Relaxed structures: Fm-3m NaCl(100) on Fm-3m BaO(100)

5 cells of NaCl(100) on 5 of BaO(100), with [03-1] along [01-3]; the film is strained by −0.6% and −0.6% in the plane and +0.5% along its normal. The learned potential PET-MAD placed the film on the substrate, for up to three pairs of terminations. DFT then relaxed up to 6 Å on each side of the interface, with the rest of the substrate held and the rest of the film rigid, and the same atoms of each slab alone.

The interface (35 Ba, 35 Cl, 35 Na and 35 O atoms), relaxed in r2SCAN+rVV10:
140
Lattice="3.9007 7.8013 0 -7.8013 3.9007 0 0 0 50.4" pbc="T T F"
Ba -3.901 3.9 6.874
Ba 0 3.9 6.874
Ba -3.901 7.8 6.874
Ba -0.001 7.8 6.874
Ba 3.9 7.8 6.874
O -1.955 1.942 7.012
O -5.856 5.843 7.012
O -1.955 5.843 7.012
O 1.946 5.843 7.012
O -1.955 9.743 7.012
O -0.007 0.004 9.546
O -3.908 3.905 9.546
O -0.007 3.905 9.546
O -3.908 7.806 9.546
O -0.007 7.806 9.546
Ba -1.947 1.954 9.604
Ba -5.848 5.855 9.604
Ba -1.947 5.855 9.604
Ba 1.953 5.855 9.604
Ba -1.947 9.755 9.604
Ba 0 0 12.384
O -1.95 1.95 12.384
Ba -3.901 3.901 12.384
Ba 0 3.901 12.384
O -5.851 5.851 12.384
O -1.95 5.851 12.384
O 1.95 5.851 12.384
Ba -3.901 7.801 12.384
Ba 0 7.801 12.384
O -1.95 9.752 12.384
O 0 0 15.142
Ba -1.95 1.95 15.142
O -3.901 3.901 15.142
O 0 3.901 15.142
Ba -5.851 5.851 15.142
Ba -1.95 5.851 15.142
Ba 1.95 5.851 15.142
O -3.901 7.801 15.142
O 0 7.801 15.142
Ba -1.95 9.752 15.142
Ba 0 0 17.9
O -1.95 1.95 17.9
Ba -3.901 3.901 17.9
Ba 0 3.901 17.9
O -5.851 5.851 17.9
O -1.95 5.851 17.9
O 1.95 5.851 17.9
Ba -3.901 7.801 17.9
Ba 0 7.801 17.9
O -1.95 9.752 17.9
Ba -1.947 1.942 20.663
Ba -5.859 5.843 20.662
Ba -1.954 5.848 20.713
Ba 1.954 5.854 20.666
O 3.898 7.797 20.683
Ba -1.958 9.755 20.666
O -3.876 3.922 20.764
O -0.027 3.928 20.767
O -3.878 7.774 20.775
O -0.03 7.774 20.779
O -1.967 1.905 23.225
O 1.992 5.833 23.235
O -5.904 5.872 23.223
O -1.929 9.802 23.234
Ba -3.909 3.866 23.407
Ba 0.027 3.893 23.407
Ba -3.933 7.801 23.41
Ba 0 7.826 23.411
Ba 3.895 7.799 23.398
O -1.965 5.846 23.556
Na -2.013 5.81 25.934
Cl -2.441 3.096 26.674
Cl 0.666 5.393 26.679
Cl -4.733 6.193 26.672
Cl -1.642 8.495 26.675
Cl 3.811 7.746 26.765
Na 0.333 2.657 26.88
Na -5.176 3.416 26.863
Na 1.097 8.168 26.894
Na -4.418 8.931 26.878
Na -2.423 3.114 29.514
Na 0.636 5.411 29.52
Na -4.721 6.168 29.51
Na -1.666 8.471 29.515
Cl 0.32 2.66 29.573
Cl -5.174 3.426 29.567
Cl -2.041 5.792 29.578
Na 3.81 7.741 29.593
Cl 1.087 8.155 29.578
Cl -4.408 8.921 29.573
Na 0.297 2.67 32.347
Cl -2.434 3.06 32.347
Na -5.164 3.45 32.347
Cl 0.687 5.4 32.347
Na -2.044 5.79 32.347
Cl -4.774 6.18 32.347
Cl 3.808 7.741 32.347
Na 1.077 8.131 32.347
Cl -1.653 8.521 32.347
Na -4.384 8.911 32.347
Cl 0.297 2.67 35.137
Na -2.434 3.06 35.137
Cl -5.164 3.45 35.137
Na 0.687 5.4 35.137
Cl -2.044 5.79 35.137
Na -4.774 6.18 35.137
Na 3.808 7.741 35.137
Cl 1.077 8.131 35.137
Na -1.653 8.521 35.137
Cl -4.384 8.911 35.137
Na 0.297 2.67 37.926
Cl -2.434 3.06 37.926
Na -5.164 3.45 37.926
Cl 0.687 5.4 37.926
Na -2.044 5.79 37.926
Cl -4.774 6.18 37.926
Cl 3.808 7.741 37.926
Na 1.077 8.131 37.926
Cl -1.653 8.521 37.926
Na -4.384 8.911 37.926
Cl 0.301 2.67 40.702
Na -2.421 3.066 40.732
Cl -5.16 3.451 40.702
Na 0.699 5.407 40.732
Cl -2.039 5.791 40.702
Na -4.762 6.187 40.732
Na 3.82 7.747 40.732
Cl 1.081 8.131 40.702
Na -1.641 8.527 40.732
Cl -4.38 8.912 40.702
Na 0.303 2.671 43.447
Na -5.158 3.452 43.447
Na -2.038 5.792 43.447
Na 1.083 8.132 43.447
Na -4.378 8.912 43.447
Cl -2.429 3.059 43.556
Cl 0.692 5.4 43.556
Cl -4.769 6.18 43.556
Cl 3.812 7.74 43.556
Cl -1.648 8.521 43.556

The strained slab of Fm-3m NaCl(100) alone (35 Cl and 35 Na atoms), relaxed in r2SCAN+rVV10:
70
Lattice="3.9007 7.8013 0 -7.8013 3.9007 0 0 0 30.24" pbc="T T F"
Cl -2.446 3.051 6.71
Cl 0.678 5.387 6.705
Cl -4.784 6.172 6.71
Cl 3.796 7.73 6.702
Cl -1.657 8.51 6.708
Na 0.286 2.659 6.819
Na -5.173 3.439 6.816
Na -2.053 5.78 6.817
Na 1.064 8.121 6.812
Na -4.392 8.901 6.814
Na -2.445 3.049 9.52
Na 0.675 5.391 9.517
Na -4.783 6.169 9.518
Na 3.797 7.727 9.516
Na -1.665 8.51 9.52
Cl 0.284 2.658 9.555
Cl -5.176 3.437 9.553
Cl -2.055 5.779 9.556
Cl 1.066 8.118 9.554
Cl -4.395 8.899 9.555
Na 0.282 2.657 12.33
Cl -2.449 3.047 12.33
Na -5.179 3.437 12.33
Cl 0.672 5.387 12.33
Na -2.058 5.777 12.33
Cl -4.789 6.168 12.33
Cl 3.793 7.728 12.33
Na 1.062 8.118 12.33
Cl -1.668 8.508 12.33
Na -4.399 8.898 12.33
Cl 0.282 2.657 15.119
Na -2.449 3.047 15.119
Cl -5.179 3.437 15.119
Na 0.672 5.387 15.119
Cl -2.058 5.777 15.119
Na -4.789 6.168 15.119
Na 3.793 7.728 15.119
Cl 1.062 8.118 15.119
Na -1.668 8.508 15.119
Cl -4.399 8.898 15.119
Na 0.282 2.657 17.908
Cl -2.449 3.047 17.908
Na -5.179 3.437 17.908
Cl 0.672 5.387 17.908
Na -2.058 5.777 17.908
Cl -4.789 6.168 17.908
Cl 3.793 7.728 17.908
Na 1.062 8.118 17.908
Cl -1.668 8.508 17.908
Na -4.399 8.898 17.908
Cl 0.286 2.658 20.684
Na -2.436 3.053 20.714
Cl -5.175 3.438 20.684
Na 0.684 5.394 20.714
Cl -2.054 5.778 20.684
Na -4.777 6.174 20.714
Na 3.805 7.734 20.714
Cl 1.066 8.118 20.684
Na -1.656 8.514 20.714
Cl -4.395 8.899 20.684
Na 0.288 2.658 23.43
Na -5.173 3.439 23.43
Na -2.053 5.779 23.43
Na 1.068 8.119 23.43
Na -4.393 8.899 23.43
Cl -2.444 3.047 23.538
Cl 0.677 5.387 23.538
Cl -4.784 6.167 23.538
Cl 3.798 7.727 23.538
Cl -1.663 8.508 23.538
